Relaxed structures from a DFT study of these cases:
- (cyclopentadienyl)tris(dimethylamido)hafnium adsorbed on a full inhibitor layer of methanesulfonic acid (bound by MeSO3H → CH3SO3* + ½ H2; 5.7 per nm²) on bare Ru(0001)
- the reaction HfCp(NMe2)3 → C11H22HfN3* + H* (by C-H scission; HfCp(NMe2)3 = (cyclopentadienyl)tris(dimethylamido)hafnium) at a full inhibitor layer of methanesulfonic acid (bound by MeSO3H → CH3SO3* + ½ H2; 5.7 per nm²) on bare Ru(0001)
- the reaction HfCp(NMe2)3 → Hf(C5H5)(NMe2)2* + NMe2* (HfCp(NMe2)3 = (cyclopentadienyl)tris(dimethylamido)hafnium) at a full inhibitor layer of methanesulfonic acid (bound by MeSO3H → CH3SO3* + ½ H2; 5.7 per nm²) on bare Ru(0001)
- the reaction [CH3O3S]* + HfCp(NMe2)3 → NMe2* + [CH3O3S]Hf(C5H5)(NMe2)2* (HfCp(NMe2)3 = (cyclopentadienyl)tris(dimethylamido)hafnium) at a full inhibitor layer of methanesulfonic acid (bound by MeSO3H → CH3SO3* + ½ H2; 5.7 per nm²) on bare Ru(0001)
- (cyclopentadienyl)tris(dimethylamido)hafnium adsorbed on a full inhibitor layer of methanesulfonic acid (bound by MeSO3H → CH3SO3* + ½ H2; 5.7 per nm²), less one molecule per cell, on bare Ru(0001)
- the reaction HfCp(NMe2)3 → C11H22HfN3* + H* (by C-H scission; HfCp(NMe2)3 = (cyclopentadienyl)tris(dimethylamido)hafnium) at a full inhibitor layer of methanesulfonic acid (bound by MeSO3H → CH3SO3* + ½ H2; 5.7 per nm²), less one molecule per cell, on bare Ru(0001)
- the reaction [CH3O3S]* + HfCp(NMe2)3 → NMe2* + [CH3O3S]Hf(C5H5)(NMe2)2* (HfCp(NMe2)3 = (cyclopentadienyl)tris(dimethylamido)hafnium) at a full inhibitor layer of methanesulfonic acid (bound by MeSO3H → CH3SO3* + ½ H2; 5.7 per nm²), less one molecule per cell, on bare Ru(0001)
- the reaction HfCp(NMe2)3 → Hf(C5H5)(NMe2)2* + NMe2* (HfCp(NMe2)3 = (cyclopentadienyl)tris(dimethylamido)hafnium) at a full inhibitor layer of methanesulfonic acid (bound by MeSO3H → CH3SO3* + ½ H2; 5.7 per nm²), less one molecule per cell, on bare Ru(0001)

They can include metastable forms and reference structures, such as a clean host or a free molecule. Learned potentials proposed many of the starting structures, and made any amorphous part.

A slab (C9H27O27Ru100S9), relaxed in r2SCAN+rVV10 with the first 50 atoms held:
172
Lattice="13.485 0 0 -6.7425 11.6784 0 0 0 25" pbc="T T F"
Ru 0 1.557 6
Ru 2.697 1.557 6
Ru 5.394 1.557 6
Ru 8.091 1.557 6
Ru 10.788 1.557 6
Ru -1.349 3.893 6
Ru 1.348 3.893 6
Ru 4.045 3.893 6
Ru 6.742 3.893 6
Ru 9.439 3.893 6
Ru -2.697 6.229 6
Ru 0 6.229 6
Ru 2.697 6.229 6
Ru 5.394 6.229 6
Ru 8.091 6.229 6
Ru -4.046 8.564 6
Ru -1.349 8.564 6
Ru 1.348 8.564 6
Ru 4.045 8.564 6
Ru 6.742 8.564 6
Ru -5.394 10.9 6
Ru -2.697 10.9 6
Ru 0 10.9 6
Ru 2.697 10.9 6
Ru 5.394 10.9 6
Ru 1.348 0.779 8.126
Ru 4.045 0.779 8.126
Ru 6.742 0.779 8.126
Ru 9.439 0.779 8.126
Ru 12.136 0.779 8.126
Ru 0 3.114 8.126
Ru 2.697 3.114 8.126
Ru 5.394 3.114 8.126
Ru 8.091 3.114 8.126
Ru 10.788 3.114 8.126
Ru -1.349 5.45 8.126
Ru 1.348 5.45 8.126
Ru 4.045 5.45 8.126
Ru 6.742 5.45 8.126
Ru 9.439 5.45 8.126
Ru -2.697 7.786 8.126
Ru 0 7.786 8.126
Ru 2.697 7.786 8.126
Ru 5.394 7.786 8.126
Ru 8.091 7.786 8.126
Ru -4.046 10.121 8.126
Ru -1.349 10.121 8.126
Ru 1.348 10.121 8.126
Ru 4.045 10.121 8.126
Ru 6.742 10.121 8.126
Ru 2.696 10.899 10.23
Ru 0.006 1.556 10.263
Ru 2.699 1.554 10.263
Ru 5.394 1.554 10.264
Ru 8.095 1.556 10.259
Ru 10.783 1.559 10.259
Ru -1.345 3.895 10.263
Ru 1.349 3.893 10.261
Ru 4.046 3.89 10.26
Ru 6.743 3.892 10.259
Ru 9.442 3.896 10.25
Ru -2.694 6.232 10.259
Ru -0.001 6.228 10.263
Ru 2.696 6.226 10.259
Ru 5.393 6.23 10.257
Ru 8.093 6.228 10.255
Ru -4.043 8.562 10.262
Ru -1.354 8.57 10.256
Ru 1.345 8.569 10.262
Ru 4.053 8.566 10.261
Ru 6.742 8.563 10.263
Ru -5.394 10.904 10.263
Ru -2.688 10.9 10.256
Ru -0.005 10.889 10.258
Ru 5.395 10.893 10.255
Ru 9.441 0.734 12.273
Ru 1.35 0.776 12.303
Ru 4.063 0.759 12.301
Ru 6.742 0.759 12.295
Ru 12.139 0.768 12.281
Ru -0.004 3.118 12.297
Ru 2.701 3.121 12.291
Ru 5.404 3.107 12.298
Ru 8.108 3.112 12.278
Ru 10.777 3.105 12.286
Ru -1.346 5.449 12.298
Ru 1.347 5.449 12.297
Ru 4.045 5.44 12.286
Ru 9.435 5.446 12.285
Ru 6.751 5.45 12.286
Ru -2.688 7.801 12.299
Ru -0.006 7.815 12.293
Ru 2.7 7.792 12.284
Ru 5.387 7.794 12.3
Ru 8.091 7.784 12.29
Ru -4.027 10.118 12.292
Ru -1.338 10.12 12.278
Ru 1.367 10.137 12.285
Ru 4.015 10.137 12.273
Ru 6.733 10.122 12.29
O 2.703 10.895 14.017
O 12.129 0.878 14.433
O 2.734 2.987 14.444
O 8.056 3.016 14.402
O 10.843 2.96 14.442
O 4.183 5.463 14.415
O 6.64 5.541 14.431
O 9.538 5.522 14.412
O 1.334 5.642 14.45
O 2.564 7.766 14.447
O -4.153 10.035 14.444
O 6.873 10.075 14.425
O 3.935 0.832 14.465
O 1.487 0.875 14.495
O 6.827 0.894 14.458
O -0.187 3.042 14.459
O 5.602 3.011 14.473
O -1.497 5.509 14.464
O -2.688 7.64 14.452
O 5.346 7.617 14.465
O 0.124 7.791 14.451
O 8.072 7.941 14.45
S 2.729 1.576 14.871
S 6.844 2.315 14.873
S 12.09 2.295 14.862
S -2.73 6.222 14.872
S 5.39 6.192 14.868
S 1.334 7.058 14.868
S -5.395 9.355 14.872
H 4.067 9.08 15.648
S 2.624 10.93 15.582
H 4.95 10.629 15.702
O 9.478 0.622 16.022
O 1.475 10.184 16.018
C 4.087 10.08 16.073
C 2.772 1.628 16.627
C 12.087 2.267 16.615
C 6.928 2.361 16.62
C 5.365 6.132 16.611
C -2.798 6.211 16.613
C 1.334 7.052 16.62
C 8.055 9.394 16.614
H -0.568 1.637 16.93
H 7.816 1.794 16.895
H 11.134 1.842 16.925
H 3.646 2.212 16.909
H 7.018 3.405 16.926
H 4.987 5.149 16.888
H -2.668 5.183 16.946
H -3.783 6.55 16.934
H 0.44 6.522 16.942
H 2.228 6.527 16.949
H 1.326 8.092 16.942
H -5.508 10.44 16.909
H 2.851 0.609 17.001
H 6.032 1.888 17.016
H 1.864 2.117 16.972
H -1.268 3.288 16.966
H 6.378 6.259 16.998
H -2.023 6.871 16.997
H 4.714 6.922 16.98
H 7.19 8.835 16.975
H -4.526 8.939 17.017
H 4.075 10.049 17.163
O 7.965 5.696 18.216
O 6.749 7.685 18.937
O -4.287 7.659 18.973
S 7.964 6.883 19.087
C 7.934 6.257 20.754
H 8.821 5.646 20.909
H 7.034 5.661 20.885
H 7.932 7.103 21.438

A slab (C19H47HfN3O24Ru100S8), relaxed in r2SCAN+rVV10 with the first 50 atoms held:
202
Lattice="13.485 0 0 -6.7425 11.6784 0 0 0 30" pbc="T T F"
Ru 0 1.557 6
Ru 2.697 1.557 6
Ru 5.394 1.557 6
Ru 8.091 1.557 6
Ru 10.788 1.557 6
Ru -1.349 3.893 6
Ru 1.348 3.893 6
Ru 4.045 3.893 6
Ru 6.742 3.893 6
Ru 9.439 3.893 6
Ru -2.697 6.229 6
Ru 0 6.229 6
Ru 2.697 6.229 6
Ru 5.394 6.229 6
Ru 8.091 6.229 6
Ru -4.046 8.564 6
Ru -1.349 8.564 6
Ru 1.348 8.564 6
Ru 4.045 8.564 6
Ru 6.742 8.564 6
Ru -5.394 10.9 6
Ru -2.697 10.9 6
Ru 0 10.9 6
Ru 2.697 10.9 6
Ru 5.394 10.9 6
Ru 1.348 0.779 8.126
Ru 4.045 0.779 8.126
Ru 6.742 0.779 8.126
Ru 9.439 0.779 8.126
Ru 12.136 0.779 8.126
Ru 0 3.114 8.126
Ru 2.697 3.114 8.126
Ru 5.394 3.114 8.126
Ru 8.091 3.114 8.126
Ru 10.788 3.114 8.126
Ru -1.349 5.45 8.126
Ru 1.348 5.45 8.126
Ru 4.045 5.45 8.126
Ru 6.742 5.45 8.126
Ru 9.439 5.45 8.126
Ru -2.697 7.786 8.126
Ru 0 7.786 8.126
Ru 2.697 7.786 8.126
Ru 5.394 7.786 8.126
Ru 8.091 7.786 8.126
Ru -4.046 10.121 8.126
Ru -1.349 10.121 8.126
Ru 1.348 10.121 8.126
Ru 4.045 10.121 8.126
Ru 6.742 10.121 8.126
Ru 0.004 1.555 10.261
Ru 2.701 1.552 10.258
Ru 5.395 1.554 10.266
Ru 8.094 1.551 10.261
Ru 10.785 1.554 10.262
Ru -1.347 3.895 10.262
Ru 1.35 3.89 10.252
Ru 4.046 3.892 10.257
Ru 6.744 3.894 10.259
Ru 9.442 3.893 10.25
Ru -2.693 6.233 10.258
Ru -0.004 6.23 10.261
Ru 2.699 6.226 10.259
Ru 5.395 6.228 10.257
Ru 8.092 6.229 10.256
Ru -4.041 8.563 10.266
Ru -1.35 8.57 10.258
Ru 1.347 8.566 10.267
Ru 4.046 8.563 10.255
Ru 6.743 8.564 10.26
Ru -5.39 10.903 10.26
Ru -2.688 10.899 10.255
Ru -0.003 10.894 10.257
Ru 2.692 10.9 10.258
Ru 5.395 10.899 10.251
Ru 1.352 0.778 12.296
Ru 4.065 0.758 12.303
Ru 6.733 0.758 12.301
Ru 9.441 0.776 12.3
Ru 12.146 0.77 12.284
Ru 0.004 3.122 12.286
Ru 2.701 3.122 12.282
Ru 5.397 3.116 12.289
Ru 8.104 3.115 12.277
Ru 10.781 3.11 12.285
Ru -1.346 5.448 12.298
Ru 1.347 5.439 12.277
Ru 4.046 5.439 12.29
Ru 9.432 5.446 12.277
Ru 6.755 5.452 12.288
Ru -2.684 7.807 12.305
Ru -0.009 7.804 12.303
Ru 2.701 7.783 12.288
Ru 5.389 7.792 12.288
Ru 8.092 7.784 12.292
Ru -4.021 10.12 12.293
Ru -1.346 10.12 12.272
Ru 1.324 10.117 12.304
Ru 4.054 10.114 12.276
Ru 6.739 10.127 12.281
O 2.728 3.005 14.442
O 8.019 3.036 14.431
O 9.513 5.523 14.43
O 1.329 5.554 14.428
O 3.941 10.139 14.424
O 6.865 10.094 14.442
O 9.475 0.6 14.529
O 3.931 0.848 14.507
O 1.482 0.886 14.507
O 6.742 0.923 14.515
O 12.197 0.91 14.466
O 10.878 2.987 14.468
O -0.148 3.089 14.474
O 5.558 3.066 14.492
O -1.512 5.493 14.518
O 4.201 5.471 14.481
O 6.659 5.571 14.479
O -2.69 7.637 14.522
O 0.131 7.712 14.52
O 2.58 7.672 14.494
O 5.343 7.65 14.474
O 8.071 7.956 14.508
O -4.148 10.051 14.477
O 1.468 10.185 14.513
S 2.718 1.597 14.868
S 12.136 2.328 14.851
S 6.789 2.353 14.859
S -2.747 6.21 14.868
S 5.401 6.232 14.858
S 1.348 6.959 14.863
S -5.402 9.383 14.862
S 2.731 10.849 14.871
C 2.722 1.691 16.629
C 12.126 2.32 16.62
C 6.875 2.421 16.62
C -2.863 6.143 16.628
C 5.404 6.241 16.627
C 1.362 6.835 16.622
C -5.439 9.461 16.623
C 2.842 10.749 16.626
H -0.37 11.234 16.816
H 7.77 1.881 16.922
H 11.153 1.955 16.944
H 1.81 2.201 16.933
H 3.594 2.276 16.917
H 6.95 3.469 16.904
H 10.539 5.095 16.911
H 0.482 6.26 16.901
H 2.263 6.293 16.905
H -3.761 6.688 16.915
H -0.967 8.67 16.933
H 2.918 9.694 16.882
H -5.51 10.512 16.896
H 3.751 11.271 16.922
H 2.784 0.684 17.036
H -0.563 1.659 16.956
H 5.98 1.955 17.028
H -1.191 3.34 16.961
H 5.23 5.222 16.968
H 6.376 6.602 16.956
H 4.609 6.906 16.96
H 7.164 8.921 16.965
H -4.517 9.031 17.008
H -1.976 6.602 17.055
H 1.335 7.83 17.063
H 1.958 11.187 17.084
C -1.044 10.792 17.536
C -1.365 9.42 17.602
C -1.817 11.465 18.514
C -2.355 9.245 18.603
H 4.938 0.845 18.732
H -0.776 6.957 18.733
H 9.013 1.054 18.788
H -2.801 8.307 18.903
C -2.643 10.509 19.162
H 3.516 10.719 19.277
H 7.356 1.231 19.397
H 0.643 6.174 19.439
C 8.331 0.786 19.612
C -0.229 6.808 19.661
N 1.486 11.033 19.784
Hf -0.298 10.035 19.891
H -3.338 10.713 19.962
H 2.73 9.37 20.111
C 2.788 10.458 20.059
N 0.163 8.072 20.234
H -0.872 6.235 20.349
H 8.725 1.276 20.516
H 3.198 10.827 21.013
H 1.831 7.28 21.277
C 0.903 7.839 21.468
H -2.392 9.157 21.8
N -0.853 10.593 21.78
H 1.173 8.78 21.953
H 7.347 0.369 22.162
H 0.309 7.254 22.186
C -1.986 9.962 22.421
H -2.804 10.673 22.623
C -0.268 11.597 22.636
H 5.763 0.726 22.875
H -1.702 9.516 23.387
H 0.055 11.166 23.598

A slab (C19H47HfN3O24Ru100S8), relaxed in r2SCAN+rVV10 with the first 50 atoms held:
202
Lattice="13.485 0 0 -6.7425 11.6784 0 0 0 30" pbc="T T F"
Ru 0 1.557 6
Ru 2.697 1.557 6
Ru 5.394 1.557 6
Ru 8.091 1.557 6
Ru 10.788 1.557 6
Ru -1.349 3.893 6
Ru 1.348 3.893 6
Ru 4.045 3.893 6
Ru 6.742 3.893 6
Ru 9.439 3.893 6
Ru -2.697 6.229 6
Ru 0 6.229 6
Ru 2.697 6.229 6
Ru 5.394 6.229 6
Ru 8.091 6.229 6
Ru -4.046 8.564 6
Ru -1.349 8.564 6
Ru 1.348 8.564 6
Ru 4.045 8.564 6
Ru 6.742 8.564 6
Ru -5.394 10.9 6
Ru -2.697 10.9 6
Ru 0 10.9 6
Ru 2.697 10.9 6
Ru 5.394 10.9 6
Ru 1.348 0.779 8.126
Ru 4.045 0.779 8.126
Ru 6.742 0.779 8.126
Ru 9.439 0.779 8.126
Ru 12.136 0.779 8.126
Ru 0 3.114 8.126
Ru 2.697 3.114 8.126
Ru 5.394 3.114 8.126
Ru 8.091 3.114 8.126
Ru 10.788 3.114 8.126
Ru -1.349 5.45 8.126
Ru 1.348 5.45 8.126
Ru 4.045 5.45 8.126
Ru 6.742 5.45 8.126
Ru 9.439 5.45 8.126
Ru -2.697 7.786 8.126
Ru 0 7.786 8.126
Ru 2.697 7.786 8.126
Ru 5.394 7.786 8.126
Ru 8.091 7.786 8.126
Ru -4.046 10.121 8.126
Ru -1.349 10.121 8.126
Ru 1.348 10.121 8.126
Ru 4.045 10.121 8.126
Ru 6.742 10.121 8.126
Ru 8.096 1.564 10.238
Ru 1.353 3.89 10.244
Ru -1.351 8.562 10.236
Ru 5.392 10.903 10.248
Ru 0.007 1.555 10.262
Ru 2.703 1.552 10.256
Ru 5.394 1.552 10.274
Ru 10.785 1.559 10.265
Ru -1.352 3.9 10.262
Ru 4.05 3.888 10.253
Ru 6.742 3.887 10.251
Ru 9.43 3.891 10.255
Ru -2.696 6.23 10.26
Ru -0.003 6.227 10.26
Ru 2.702 6.225 10.263
Ru 5.395 6.223 10.258
Ru 8.09 6.226 10.266
Ru -4.042 8.566 10.27
Ru 1.346 8.568 10.266
Ru 4.046 8.562 10.254
Ru 6.742 8.559 10.258
Ru -5.386 10.912 10.264
Ru -2.691 10.903 10.27
Ru -0.004 10.902 10.263
Ru 2.69 10.905 10.257
Ru 1.371 0.802 12.315
Ru 6.744 0.792 12.305
Ru 9.42 0.798 12.307
Ru 12.144 0.776 12.285
Ru 0.009 3.124 12.28
Ru 2.719 3.119 12.261
Ru 5.403 3.101 12.28
Ru 8.07 3.102 12.27
Ru 10.761 3.112 12.3
Ru 1.355 5.435 12.284
Ru 4.045 5.416 12.306
Ru 6.754 5.418 12.304
Ru 9.422 5.437 12.297
Ru -1.348 5.454 12.3
Ru -2.685 7.816 12.299
Ru -0.009 7.812 12.299
Ru 2.7 7.785 12.286
Ru 5.388 7.783 12.285
Ru 8.088 7.783 12.294
Ru -4.033 10.12 12.313
Ru -1.337 10.13 12.285
Ru 1.333 10.127 12.311
Ru 4.05 10.119 12.273
Ru 6.736 10.129 12.266
Ru 4.053 0.798 12.369
H -1.165 11.531 13.366
O -0.147 3.105 14.44
O 1.317 5.574 14.439
O 6.809 10.078 14.388
O 3.949 10.186 14.414
O 9.446 0.64 14.521
O 1.436 0.895 14.457
O 12.191 0.923 14.456
O 10.891 3.004 14.51
H 2.638 3.486 14.484
O 4.2 5.426 14.527
O -1.493 5.53 14.513
O 6.64 5.501 14.497
O 9.538 5.559 14.473
O 5.343 7.601 14.453
O -2.681 7.675 14.505
O 0.141 7.741 14.514
O 2.589 7.677 14.483
O 8.024 7.937 14.496
O -4.215 10.027 14.533
O 1.487 10.209 14.535
O 3.876 0.89 14.595
O 6.696 1.815 14.938
S -1.329 2.335 14.863
S 5.401 6.198 14.894
S -2.716 6.253 14.885
S 1.351 6.983 14.868
S 8.001 9.361 14.872
S 2.745 10.892 14.887
S 2.617 1.245 15.282
H -1.582 10.061 15.332
C 2.646 2.993 15.468
H 8.066 4.192 15.627
H -0.271 11.332 15.693
H 9.067 2.771 15.994
H 3.574 3.246 15.978
H 1.756 3.31 16.006
C -1.079 10.712 16.051
S 6.772 2.374 16.267
C 8.221 3.371 16.326
O 2.507 0.695 16.621
C -1.237 2.313 16.623
C -2.774 6.24 16.648
C 1.384 6.88 16.625
C 7.786 9.429 16.62
C 2.897 10.83 16.635
O 5.65 3.19 16.684
C 5.437 6.285 16.651
H -2.918 9.36 16.745
H 6.753 9.142 16.805
H -0.36 1.726 16.895
H 2.264 6.302 16.901
H 0.48 6.365 16.944
H -3.71 6.707 16.949
H 6.393 6.727 16.927
H 2.894 9.78 16.924
H -5.509 10.46 16.918
H 3.856 11.279 16.888
H 11.336 1.865 17.015
H -1.133 3.341 16.966
H -2.746 5.202 16.977
H 5.35 5.271 17.035
H -1.923 6.804 17.026
H 4.615 6.924 16.966
H 1.42 7.887 17.031
H -5.005 8.748 17.106
H 2.078 11.377 17.096
O 7.036 1.284 17.296
H 8.354 3.748 17.341
N -1.434 10.748 17.275
C -2.574 9.905 17.626
H -3.38 10.549 17.979
H 9.043 1.82 18.273
H 3.684 1.726 18.352
H -2.298 9.218 18.425
H 0.94 9.593 18.408
H -0.247 8.301 18.676
Hf 6.351 0.239 19.048
H 5.755 3.295 18.985
H 10.32 0.991 19.18
C 9.295 1.392 19.239
C 4.294 1.648 19.241
C 0.345 9.088 19.175
N 8.359 0.352 19.613
C 5.397 2.472 19.58
H 1.054 8.583 19.851
N -0.501 10.026 19.878
H 9.33 2.21 19.981
C 4.187 0.65 20.236
H -3.288 11.535 20.259
H -1.786 8.467 20.499
H 3.109 10.977 20.677
C 5.966 1.986 20.778
C 2.108 11.41 20.831
C -1.23 9.33 20.907
C 5.224 0.854 21.182
H 1.437 10.622 21.168
H 6.835 2.385 21.28
H -1.95 9.977 21.402
H 8.952 0.465 21.65
H -0.555 8.921 21.677
H 5.428 0.254 22.055

A slab (C19H47HfN3O24Ru100S8), relaxed in r2SCAN+rVV10 with the first 50 atoms held:
202
Lattice="13.485 0 0 -6.7425 11.6784 0 0 0 30" pbc="T T F"
Ru 0 1.557 6
Ru 2.697 1.557 6
Ru 5.394 1.557 6
Ru 8.091 1.557 6
Ru 10.788 1.557 6
Ru -1.349 3.893 6
Ru 1.348 3.893 6
Ru 4.045 3.893 6
Ru 6.742 3.893 6
Ru 9.439 3.893 6
Ru -2.697 6.229 6
Ru 0 6.229 6
Ru 2.697 6.229 6
Ru 5.394 6.229 6
Ru 8.091 6.229 6
Ru -4.046 8.564 6
Ru -1.349 8.564 6
Ru 1.348 8.564 6
Ru 4.045 8.564 6
Ru 6.742 8.564 6
Ru -5.394 10.9 6
Ru -2.697 10.9 6
Ru 0 10.9 6
Ru 2.697 10.9 6
Ru 5.394 10.9 6
Ru 1.348 0.779 8.126
Ru 4.045 0.779 8.126
Ru 6.742 0.779 8.126
Ru 9.439 0.779 8.126
Ru 12.136 0.779 8.126
Ru 0 3.114 8.126
Ru 2.697 3.114 8.126
Ru 5.394 3.114 8.126
Ru 8.091 3.114 8.126
Ru 10.788 3.114 8.126
Ru -1.349 5.45 8.126
Ru 1.348 5.45 8.126
Ru 4.045 5.45 8.126
Ru 6.742 5.45 8.126
Ru 9.439 5.45 8.126
Ru -2.697 7.786 8.126
Ru 0 7.786 8.126
Ru 2.697 7.786 8.126
Ru 5.394 7.786 8.126
Ru 8.091 7.786 8.126
Ru -4.046 10.121 8.126
Ru -1.349 10.121 8.126
Ru 1.348 10.121 8.126
Ru 4.045 10.121 8.126
Ru 6.742 10.121 8.126
Ru 8.099 1.567 10.236
Ru 1.352 3.889 10.244
Ru 4.045 3.891 10.244
Ru 9.433 3.891 10.247
Ru -1.352 8.563 10.243
Ru -0.003 10.894 10.248
Ru 0.008 1.554 10.265
Ru 2.704 1.552 10.259
Ru 5.397 1.554 10.267
Ru 10.786 1.558 10.265
Ru -1.352 3.901 10.262
Ru 6.743 3.889 10.253
Ru -2.695 6.232 10.261
Ru -0.004 6.226 10.262
Ru 2.703 6.224 10.262
Ru 5.395 6.223 10.259
Ru 8.09 6.225 10.265
Ru -4.04 8.565 10.269
Ru 1.346 8.568 10.265
Ru 4.046 8.562 10.256
Ru 6.742 8.561 10.26
Ru -5.387 10.914 10.266
Ru -2.689 10.904 10.267
Ru 2.689 10.904 10.257
Ru 5.392 10.902 10.253
Ru 1.378 0.806 12.321
Ru 6.736 0.8 12.287
Ru 9.415 0.794 12.303
Ru 12.145 0.774 12.289
Ru 0.009 3.121 12.283
Ru 2.723 3.123 12.26
Ru 5.413 3.094 12.276
Ru 8.056 3.095 12.273
Ru 10.76 3.108 12.299
Ru 1.357 5.433 12.285
Ru 4.048 5.415 12.307
Ru 6.752 5.419 12.306
Ru 9.422 5.434 12.293
Ru -1.351 5.452 12.304
Ru -2.687 7.812 12.305
Ru -0.009 7.81 12.299
Ru 2.699 7.784 12.285
Ru 5.388 7.785 12.289
Ru 8.089 7.784 12.293
Ru -4.027 10.122 12.307
Ru -1.331 10.139 12.288
Ru 1.327 10.129 12.311
Ru 4.049 10.115 12.28
Ru 6.738 10.129 12.276
Ru 4.064 0.808 12.361
H -1.059 11.543 13.402
O -0.149 3.1 14.44
O 1.316 5.569 14.434
O 6.836 10.084 14.406
O 3.936 10.164 14.429
O 9.447 0.62 14.493
O 1.476 0.907 14.461
O 12.194 0.919 14.458
O 10.887 2.994 14.496
H 2.662 3.5 14.527
O 4.203 5.439 14.516
O -1.51 5.514 14.519
O 6.64 5.523 14.487
O 9.521 5.532 14.452
O -2.698 7.65 14.506
O 5.341 7.615 14.45
O 0.134 7.731 14.499
O 2.581 7.675 14.473
O 8.039 7.942 14.483
O -4.185 10.028 14.498
O 3.916 0.922 14.581
O 1.472 10.204 14.554
S -1.333 2.333 14.864
S -2.741 6.229 14.889
S 5.401 6.212 14.897
S 1.345 6.979 14.863
S 8.036 9.364 14.868
S 2.737 10.88 14.893
H 7.393 2.163 14.982
S 2.657 1.251 15.289
H 7.864 3.865 15.266
H -1.34 10.557 15.361
C 2.668 2.996 15.504
C 7.878 2.855 15.675
H 6.617 0.166 15.944
H 8.899 2.54 15.869
H 3.587 3.248 16.031
H 1.77 3.29 16.041
C -0.898 11.124 16.182
O 2.565 0.673 16.614
C -1.259 2.327 16.624
C -2.84 6.198 16.649
C 1.374 6.89 16.618
C 7.9 9.424 16.619
H -2.675 9.582 16.634
C 2.888 10.882 16.646
C 5.434 6.281 16.651
H -0.392 1.731 16.912
O 5.578 3.138 16.866
H 2.257 6.321 16.905
H 0.471 6.373 16.938
H -3.776 6.678 16.929
H 6.41 6.667 16.942
H 6.893 9.092 16.866
H -5.416 10.461 16.911
H 3.866 11.3 16.878
H 11.304 1.9 17.014
H -1.145 3.358 16.955
H -2.86 5.158 16.968
H 5.306 5.267 17.029
H 4.638 6.952 16.968
H 1.401 7.901 17.013
H 2.84 9.848 16.985
H -1.986 6.736 17.059
H -4.835 8.771 17.058
H 2.095 11.487 17.087
S 6.974 2.9 17.177
N -1.27 10.964 17.387
C -2.363 10.014 17.588
O 7.151 1.496 17.738
O 7.6 3.878 18.044
H -3.205 10.554 18.023
H -2.055 9.237 18.286
H 1.072 9.668 18.499
H 3.669 1.639 18.623
H -0.104 8.342 18.63
H 9.104 1.979 18.806
C 0.461 9.096 19.205
Hf 6.432 0.266 19.341
H 10.383 0.858 19.342
C 4.254 1.532 19.527
H 5.602 3.306 19.469
C 9.423 1.331 19.618
N 8.428 0.321 19.929
H 1.153 8.545 19.862
C 5.283 2.402 19.963
N -0.422 9.963 19.951
C 4.185 0.459 20.443
H -1.745 8.364 20.355
H -3.233 11.297 20.383
H 9.638 1.969 20.49
H 3.136 10.708 20.772
C -1.188 9.165 20.874
C 2.192 11.211 21.041
C 5.851 1.868 21.142
H 1.472 10.455 21.348
C 5.177 0.66 21.438
H -1.911 9.761 21.426
H -0.538 8.658 21.606
H 6.668 2.294 21.704
H 9.159 0.167 21.914
H 5.39 0.012 22.274
